Relaxed crystal structures

KSbF6 (R-3m), relaxed in r2SCAN:
{"group": "R-3m", "cell": {"a": 7.569, "c": 7.47}, "sites": [["K", "3a", 0, 0, 0], ["Sb", "3b", 0, 0, 0.5], ["F", "18h", 0.1161, 0.8839, 0.6502]]}

CsSbCl6 (R-3m), relaxed in r2SCAN:
{"group": "R-3m", "cell": {"a": 9.973, "c": 8.959}, "sites": [["Cs", "3a", 0, 0, 0], ["Sb", "3b", 0, 0, 0.5], ["Cl", "18h", 0.1125, 0.8875, 0.656]]}

CsRuCl6 (R-3m), relaxed in r2SCAN:
{"group": "R-3m", "cell": {"a": 9.703, "c": 8.824}, "sites": [["Cs", "3a", 0, 0, 0], ["Ru", "3b", 0, 0, 0.5], ["Cl", "18h", 0.112, 0.888, 0.6516]]}

CsPCl6 (R-3m), relaxed in r2SCAN:
{"group": "R-3m", "cell": {"a": 9.551, "c": 8.75}, "sites": [["Cs", "3a", 0, 0, 0], ["P", "3b", 0, 0, 0.5], ["Cl", "18h", 0.1069, 0.8931, 0.643]]}

CsNbCl6 (R-3m), relaxed in r2SCAN:
{"group": "R-3m", "cell": {"a": 9.827, "c": 8.998}, "sites": [["Cs", "3a", 0, 0, 0], ["Nb", "3b", 0, 0, 0.5], ["Cl", "18h", 0.1132, 0.8868, 0.6527]]}

LaAlF6 (R-3m), relaxed in PBEsol:
{"group": "R-3m", "cell": {"a": 6.901, "c": 6.64}, "sites": [["La", "3a", 0, 0, 0], ["Al", "3b", 0, 0, 0.5], ["F", "18h", 0.1187, 0.8813, 0.6671]]}

KTcF6 (R-3m), relaxed in r2SCAN:
{"group": "R-3m", "cell": {"a": 7.527, "c": 7.365}, "sites": [["K", "3a", 0, 0, 0], ["Tc", "3b", 0, 0, 0.5], ["F", "18h", 0.1163, 0.8837, 0.6504]]}

CsMoCl6 (R-3m), relaxed in r2SCAN:
{"group": "R-3m", "cell": {"a": 9.72, "c": 8.914}, "sites": [["Cs", "3a", 0, 0, 0], ["Mo", "3b", 0, 0, 0.5], ["Cl", "18h", 0.1138, 0.8862, 0.651]]}

CsMoCl6 (R-3m), relaxed in PBEsol:
{"group": "R-3m", "cell": {"a": 9.549, "c": 8.749}, "sites": [["Cs", "3a", 0, 0, 0], ["Mo", "3b", 0, 0, 0.5], ["Cl", "18h", 0.1146, 0.8854, 0.6534]]}
